Relaxed structures: P-3m1 PtS2(0001) on R-3m BaGeF6(11-20)

8 cells of PtS2(0001) on 3 of BaGeF6(11-20), with [11-20] along [0001]; the film is strained by +2.2% and −0.8% in the plane and −1.0% along its normal. The learned potential PET-MAD placed the film on the substrate, for up to three pairs of terminations. DFT then relaxed up to 6 Å on each side of the interface, with the rest of the substrate held and the rest of the film rigid, and the same atoms of each slab alone.

The interface (15 Ba, 90 F, 15 Ge, 40 Pt and 80 S atoms), relaxed in r2SCAN+rVV10:
240
Lattice="3.4507 6.157 0 -10.9857 6.157 0 0 0 56" pbc="T T F"
F -4.206 2.369 6.779
F 0.606 2.369 6.779
F -1.97 3.779 6.777
F -5.568 8.526 6.779
F -8.143 9.936 6.777
F -3.331 9.936 6.777
F -2.259 1.449 7.99
Ge -3.086 3.074 7.963
F -3.91 4.699 7.993
F 0.902 4.699 7.993
F -8.432 7.606 7.99
F -3.62 7.606 7.99
Ge -9.259 9.231 7.963
Ge -4.447 9.231 7.963
F -5.272 10.856 7.993
Ba -6.171 6.154 8.13
Ba -1.359 6.154 8.13
Ba -7.533 12.311 8.13
F -4.194 2.46 9.274
F 0.618 2.46 9.274
F -1.975 3.693 9.271
F -5.555 8.617 9.274
F -8.148 9.85 9.271
F -3.336 9.85 9.271
F -9.729 5.569 10.479
F -4.917 5.569 10.479
F -0.105 5.569 10.479
F -7.429 6.743 10.478
F -2.617 6.743 10.478
F 2.195 6.743 10.478
Ba -0.681 3.077 11.669
F -7.849 4.512 11.726
F -3.037 4.512 11.726
F 1.775 4.512 11.726
Ge -8.579 6.155 11.739
Ge -3.767 6.155 11.739
Ge 1.046 6.155 11.739
F -9.308 7.798 11.724
F -4.496 7.798 11.724
F 0.316 7.798 11.724
Ba -6.855 9.234 11.669
Ba -2.043 9.234 11.669
F -9.739 5.57 12.98
F -4.926 5.57 12.98
F -0.114 5.57 12.98
F -7.421 6.744 12.98
F -2.608 6.744 12.98
F 2.204 6.744 12.98
F -4.246 2.491 14.107
F 0.566 2.491 14.107
F -1.928 3.666 14.107
F -5.607 8.648 14.107
F -8.101 9.823 14.107
F -3.289 9.823 14.107
Ba 0 0 15.361
F -2.351 1.429 15.361
Ge -3.087 3.078 15.361
Ge 1.725 3.078 15.361
F -3.822 4.727 15.361
F 0.99 4.728 15.361
Ba -6.174 6.157 15.361
Ba -1.361 6.157 15.361
F -8.525 7.586 15.361
F -3.713 7.587 15.361
Ge -4.448 9.235 15.361
F -5.184 10.884 15.361
F -4.246 2.491 16.615
F 0.566 2.491 16.615
F -1.928 3.666 16.615
F -5.607 8.648 16.615
F -8.101 9.823 16.615
F -3.289 9.823 16.615
F -9.739 5.57 17.743
F -4.926 5.57 17.743
F -0.114 5.57 17.743
F -7.421 6.744 17.743
F -2.608 6.744 17.743
F 2.204 6.744 17.743
F -7.844 4.496 18.95
Ba -0.682 3.064 19.028
F -3.029 4.497 18.97
F 1.778 4.495 18.959
Ge -8.569 6.138 18.986
Ge -3.757 6.14 18.987
Ge 1.052 6.138 18.986
F -9.306 7.777 19.022
F -4.497 7.778 19.032
F 0.317 7.78 19.022
Ba -6.855 9.223 19.025
Ba -2.038 9.222 19.029
F -7.393 6.704 20.231
F -2.587 6.708 20.235
F 2.224 6.701 20.234
F -9.699 5.534 20.259
F -4.885 5.541 20.262
F -0.083 5.54 20.255
F -3.399 9.869 21.33
F 0.55 2.436 21.413
F -2.013 3.689 21.408
F -8.225 9.853 21.358
F -4.252 2.478 21.452
F -5.632 8.666 21.469
F -2.271 1.417 22.637
Ba -1.373 6.131 22.597
Ba -6.145 6.173 22.584
F -8.433 7.591 22.625
F -3.635 7.61 22.618
Ba -7.542 12.271 22.583
Ge -3.087 3.045 22.73
Ge 1.698 3.039 22.684
F 0.854 4.651 22.739
Ge -4.423 9.254 22.698
F -3.894 4.68 22.796
F -5.23 10.887 22.78
F -6.617 3.759 23.768
F -8.129 9.884 23.838
F 0.644 2.28 23.9
F -1.92 3.699 23.899
F -0.729 8.462 23.923
F -5.463 8.572 23.967
S 1.798 6.695 26.548
S -3.561 3.643 26.591
S 0.064 3.636 26.569
S -9.029 6.681 26.583
S -5.44 6.676 26.598
S -1.833 6.691 26.562
S -7.294 9.779 26.614
S -3.718 9.783 26.635
Pt 0.133 1.562 27.78
Pt -5.365 4.634 27.836
Pt -1.755 4.64 27.796
Pt 1.855 4.643 27.797
Pt -7.246 7.711 27.817
Pt -3.642 7.709 27.809
Pt -0.03 7.718 27.771
Pt -5.524 10.796 27.845
S -1.687 2.572 28.977
S -7.179 5.659 29.049
S -3.56 5.65 29.024
S 0.043 5.664 28.994
S -9.07 8.74 28.998
S -5.453 8.722 29.027
S -1.837 8.713 29.004
S -7.351 11.829 29.019
S -3.436 3.548 31.722
S 0.173 3.548 31.722
S -8.929 6.626 31.722
S -5.32 6.626 31.722
S -1.71 6.626 31.722
S 1.899 6.626 31.722
S -7.203 9.705 31.722
S -3.594 9.705 31.722
Pt 0.239 1.488 32.933
Pt -5.254 4.567 32.933
Pt -1.645 4.567 32.933
Pt 1.965 4.567 32.933
Pt -7.137 7.645 32.933
Pt -3.528 7.645 32.933
Pt 0.081 7.645 32.933
Pt -5.412 10.724 32.933
S -1.579 2.507 34.143
S -7.072 5.585 34.143
S -3.462 5.585 34.143
S 0.147 5.585 34.143
S -8.955 8.664 34.143
S -5.346 8.664 34.143
S -1.737 8.664 34.143
S -7.23 11.742 34.143
S -3.436 3.548 36.763
S 0.173 3.548 36.763
S -8.929 6.626 36.763
S -5.32 6.626 36.763
S -1.71 6.626 36.763
S 1.899 6.626 36.763
S -7.203 9.705 36.763
S -3.594 9.705 36.763
Pt 0.239 1.488 37.974
Pt -5.254 4.567 37.974
Pt -1.645 4.567 37.974
Pt 1.965 4.567 37.974
Pt -7.137 7.645 37.974
Pt -3.528 7.645 37.974
Pt 0.081 7.645 37.974
Pt -5.412 10.724 37.974
S -1.579 2.507 39.184
S -7.072 5.585 39.184
S -3.462 5.585 39.184
S 0.147 5.585 39.184
S -8.955 8.664 39.184
S -5.346 8.664 39.184
S -1.737 8.664 39.184
S -7.23 11.742 39.184
S -3.436 3.548 41.803
S 0.173 3.548 41.803
S -8.929 6.626 41.803
S -5.32 6.626 41.803
S -1.71 6.626 41.803
S 1.899 6.626 41.803
S -7.203 9.705 41.803
S -3.594 9.705 41.803
Pt 0.239 1.488 43.014
Pt -5.254 4.567 43.014
Pt -1.645 4.567 43.014
Pt 1.965 4.567 43.014
Pt -7.137 7.645 43.014
Pt -3.528 7.645 43.014
Pt 0.081 7.645 43.014
Pt -5.412 10.724 43.014
S -1.579 2.507 44.225
S -7.072 5.585 44.225
S -3.462 5.585 44.225
S 0.147 5.585 44.225
S -8.955 8.664 44.225
S -5.346 8.664 44.225
S -1.737 8.664 44.225
S -7.23 11.742 44.225
S -3.372 3.504 46.836
S 0.237 3.504 46.836
S -8.865 6.583 46.836
S -5.256 6.583 46.836
S -1.647 6.583 46.836
S 1.963 6.583 46.836
S -7.139 9.661 46.836
S -3.53 9.661 46.836
Pt 0.306 1.441 48.035
Pt -5.187 4.519 48.035
Pt -1.577 4.519 48.035
Pt 2.032 4.519 48.035
Pt -7.07 7.598 48.035
Pt -3.461 7.598 48.035
Pt 0.148 7.598 48.035
Pt -5.345 10.676 48.035
S -1.51 2.46 49.258
S -7.002 5.538 49.258
S -3.393 5.538 49.258
S 0.216 5.538 49.258
S -8.886 8.617 49.258
S -5.277 8.617 49.258
S -1.668 8.617 49.258
S -7.161 11.695 49.258

The strained slab of P-3m1 PtS2(0001) alone (40 Pt and 80 S atoms), relaxed in r2SCAN+rVV10:
120
Lattice="3.4507 6.157 0 -10.9857 6.157 0 0 0 35.84" pbc="T T F"
S -3.543 3.601 6.637
S 0.065 3.602 6.636
S -9.037 6.68 6.636
S -5.427 6.678 6.636
S -1.818 6.68 6.635
S 1.791 6.681 6.636
S -7.311 9.758 6.637
S -3.703 9.758 6.636
Pt 0.133 1.539 7.858
Pt -5.359 4.617 7.859
Pt -1.75 4.618 7.858
Pt 1.859 4.618 7.857
Pt -7.243 7.696 7.858
Pt -3.634 7.696 7.858
Pt -0.025 7.696 7.857
Pt -5.518 10.775 7.858
S -1.681 2.556 9.058
S -7.173 5.634 9.059
S -3.564 5.635 9.059
S 0.046 5.636 9.059
S -9.057 8.714 9.058
S -5.449 8.714 9.06
S -1.839 8.713 9.059
S -7.332 11.792 9.059
S -3.469 3.567 11.669
S 0.14 3.567 11.669
S -8.962 6.645 11.669
S -5.353 6.645 11.669
S -1.743 6.645 11.669
S 1.866 6.645 11.669
S -7.236 9.724 11.669
S -3.627 9.724 11.669
Pt 0.206 1.507 12.88
Pt -5.287 4.585 12.88
Pt -1.678 4.585 12.88
Pt 1.932 4.585 12.88
Pt -7.17 7.664 12.88
Pt -3.561 7.664 12.88
Pt 0.048 7.664 12.88
Pt -5.445 10.742 12.88
S -1.612 2.526 14.091
S -7.104 5.604 14.091
S -3.495 5.604 14.091
S 0.114 5.604 14.091
S -8.988 8.683 14.091
S -5.379 8.683 14.091
S -1.77 8.683 14.091
S -7.263 11.761 14.091
S -3.469 3.567 16.71
S 0.14 3.567 16.71
S -8.962 6.645 16.71
S -5.353 6.645 16.71
S -1.743 6.645 16.71
S 1.866 6.645 16.71
S -7.236 9.724 16.71
S -3.627 9.724 16.71
Pt 0.206 1.507 17.921
Pt -5.287 4.585 17.921
Pt -1.678 4.585 17.921
Pt 1.932 4.585 17.921
Pt -7.17 7.664 17.921
Pt -3.561 7.664 17.921
Pt 0.048 7.664 17.921
Pt -5.445 10.742 17.921
S -1.612 2.526 19.132
S -7.104 5.604 19.132
S -3.495 5.604 19.132
S 0.114 5.604 19.132
S -8.988 8.683 19.132
S -5.379 8.683 19.132
S -1.77 8.683 19.132
S -7.263 11.761 19.132
S -3.469 3.567 21.751
S 0.14 3.567 21.751
S -8.962 6.645 21.751
S -5.353 6.645 21.751
S -1.743 6.645 21.751
S 1.866 6.645 21.751
S -7.236 9.724 21.751
S -3.627 9.724 21.751
Pt 0.206 1.507 22.962
Pt -5.287 4.585 22.962
Pt -1.678 4.585 22.962
Pt 1.932 4.585 22.962
Pt -7.17 7.664 22.962
Pt -3.561 7.664 22.962
Pt 0.048 7.664 22.962
Pt -5.445 10.742 22.962
S -1.612 2.526 24.172
S -7.104 5.604 24.172
S -3.495 5.604 24.172
S 0.114 5.604 24.172
S -8.988 8.683 24.172
S -5.379 8.683 24.172
S -1.77 8.683 24.172
S -7.263 11.761 24.172
S -3.405 3.523 26.784
S 0.204 3.523 26.784
S -8.898 6.602 26.784
S -5.289 6.602 26.784
S -1.68 6.602 26.784
S 1.93 6.602 26.784
S -7.172 9.68 26.784
S -3.563 9.68 26.784
Pt 0.273 1.46 27.982
Pt -5.22 4.538 27.982
Pt -1.61 4.538 27.982
Pt 1.999 4.538 27.982
Pt -7.103 7.617 27.982
Pt -3.494 7.617 27.982
Pt 0.115 7.617 27.982
Pt -5.378 10.695 27.982
S -1.543 2.479 29.205
S -7.035 5.557 29.205
S -3.426 5.557 29.205
S 0.183 5.557 29.205
S -8.919 8.636 29.205
S -5.31 8.636 29.205
S -1.701 8.636 29.205
S -7.194 11.714 29.205
